Relaxed structures from a DFT study of Sn at the (11-22)[1-100] symmetric tilt grain boundary in hcp Ru

They can include metastable forms and reference structures, such as a clean host or a free molecule. Learned potentials proposed many of the starting structures, and made any amorphous part.

A slab (Ru175Sn, net moment 0.6 μB), relaxed in r2SCAN with the first 24 atoms held:
176
Lattice="9.3673 5.0477 0 0 10.0955 0 0 0 36.82" pbc="T T F"
Ru 3.11 3.058 16.586
Ru 3.917 5.582 16.586
Ru 8.601 5.582 16.586
Ru 3.11 8.106 16.586
Ru 7.793 8.106 16.586
Ru 3.917 10.629 16.586
Ru 8.601 10.63 16.586
Ru 7.793 13.153 16.586
Ru 0.765 2.327 17.836
Ru 1.579 4.851 17.836
Ru 6.262 4.851 17.836
Ru 0.765 7.375 17.836
Ru 5.448 7.375 17.836
Ru 1.579 9.899 17.836
Ru 6.262 9.899 17.836
Ru 5.448 12.423 17.836
Ru 3.112 3.066 19.086
Ru 3.915 5.59 19.086
Ru 8.599 5.59 19.086
Ru 3.112 8.114 19.086
Ru 7.795 8.114 19.086
Ru 3.915 10.637 19.086
Ru 8.599 10.637 19.086
Ru 7.795 13.161 19.086
Ru 1.539 1.993 6.498
Ru 0.804 4.513 6.497
Ru 5.488 4.513 6.497
Ru 1.539 7.041 6.498
Ru 6.223 7.041 6.498
Ru 0.804 9.56 6.497
Ru 5.488 9.56 6.497
Ru 6.223 12.088 6.498
Ru 3.141 3.807 7.473
Ru 3.887 6.331 7.471
Ru 8.57 6.331 7.471
Ru 3.141 8.855 7.473
Ru 7.825 8.855 7.473
Ru 3.887 11.379 7.471
Ru 8.57 11.379 7.471
Ru 7.825 13.902 7.473
Ru 0.764 3.061 8.645
Ru 5.447 3.061 8.645
Ru 1.58 5.585 8.644
Ru 6.264 5.585 8.644
Ru 0.763 8.108 8.645
Ru 5.447 8.108 8.645
Ru 1.58 10.633 8.644
Ru 6.264 10.633 8.644
Ru 3.132 2.359 9.763
Ru 3.895 4.882 9.761
Ru 8.579 4.882 9.761
Ru 3.132 7.406 9.763
Ru 7.815 7.406 9.763
Ru 3.895 9.93 9.761
Ru 8.579 9.93 9.761
Ru 7.815 12.454 9.763
Ru 0.779 1.607 10.931
Ru 1.565 4.131 10.931
Ru 6.248 4.131 10.931
Ru 0.779 6.655 10.931
Ru 5.463 6.655 10.931
Ru 1.565 9.178 10.931
Ru 6.249 9.178 10.931
Ru 5.463 11.703 10.931
Ru 3.905 3.427 12.053
Ru 3.122 5.951 12.052
Ru 7.805 5.951 12.052
Ru 3.905 8.475 12.053
Ru 8.589 8.475 12.053
Ru 3.122 10.999 12.052
Ru 7.805 10.999 12.052
Ru 8.589 13.523 12.053
Ru 1.561 2.684 13.21
Ru 0.783 5.208 13.21
Ru 5.466 5.208 13.21
Ru 1.561 7.732 13.21
Ru 6.245 7.731 13.21
Ru 0.783 10.256 13.21
Ru 5.466 10.256 13.21
Ru 6.245 12.779 13.21
Ru 3.119 4.49 14.332
Ru 7.803 4.49 14.332
Ru 3.91 7.013 14.333
Ru 8.593 7.012 14.333
Ru 3.119 9.537 14.332
Ru 7.803 9.537 14.332
Ru 3.91 12.06 14.333
Ru 8.593 12.06 14.333
Ru 1.58 1.245 15.513
Ru 0.765 3.768 15.511
Ru 5.448 3.768 15.511
Ru 1.58 6.293 15.513
Ru 6.263 6.293 15.513
Ru 0.765 8.815 15.511
Ru 5.448 8.816 15.511
Ru 6.263 11.34 15.513
Ru 1.581 1.254 20.161
Ru 0.763 3.776 20.163
Ru 5.446 3.776 20.165
Ru 1.581 6.302 20.161
Ru 6.265 6.301 20.161
Ru 0.762 8.824 20.164
Ru 5.447 8.825 20.163
Ru 6.265 11.349 20.163
Ru 3.121 4.498 21.343
Ru 7.805 4.498 21.343
Ru 3.91 7.021 21.34
Ru 8.592 7.02 21.341
Ru 3.122 9.546 21.346
Ru 7.804 9.545 21.343
Ru 3.908 12.068 21.342
Ru 8.592 12.067 21.341
Ru 1.563 2.692 22.461
Ru 0.783 5.217 22.461
Ru 5.467 5.217 22.461
Ru 1.563 7.743 22.461
Ru 6.245 7.741 22.463
Ru 0.782 10.266 22.461
Ru 5.467 10.265 22.464
Ru 6.248 12.787 22.462
Ru 3.906 3.423 23.621
Ru 3.124 5.952 23.615
Ru 7.805 5.951 23.619
Ru 3.908 8.48 23.618
Ru 8.591 8.474 23.619
Ru 3.123 11.002 23.62
Ru 7.807 10.998 23.617
Ru 8.592 13.522 23.617
Ru 1.562 9.205 24.749
Ru 6.246 9.2 24.748
Ru 0.786 1.63 24.757
Ru 1.561 4.154 24.752
Ru 6.243 4.152 24.759
Ru 0.783 6.68 24.751
Ru 5.467 6.673 24.757
Ru 5.468 11.728 24.753
Ru 3.125 2.351 25.902
Ru 3.909 4.872 25.882
Ru 8.59 4.865 25.889
Ru 3.122 7.395 25.882
Ru 7.808 7.391 25.892
Ru 3.907 9.925 25.903
Ru 8.592 9.914 25.886
Ru 7.804 12.439 25.889
Ru 1.559 5.616 27.04
Ru 0.793 8.137 27.042
Ru 0.79 3.092 27.051
Ru 5.46 3.089 27.057
Ru 6.251 5.611 27.05
Ru 5.474 8.132 27.051
Ru 1.563 10.67 27.064
Ru 6.234 10.665 27.057
Ru 3.108 3.814 28.157
Ru 3.922 6.297 28.161
Ru 8.621 6.312 28.179
Ru 3.117 8.825 28.154
Ru 7.788 8.841 28.167
Ru 3.923 11.339 28.179
Ru 8.602 11.371 28.177
Ru 7.799 13.898 28.172
Ru 1.49 2.013 29.344
Ru 5.484 4.548 29.329
Ru 0.789 4.561 29.317
Ru 1.54 7.057 29.336
Ru 6.231 7.059 29.335
Ru 0.813 9.581 29.346
Ru 6.279 12.089 29.304
Ru 5.504 9.57 29.354
Ru 7.838 5.247 30.329
Ru 3.121 5.286 30.332
Ru 3.896 7.761 30.3
Ru 8.554 7.786 30.319
Ru 7.846 10.295 30.33
Ru 8.593 12.826 30.328
Ru 3.107 10.191 30.351
Sn 3.937 2.654 30.7
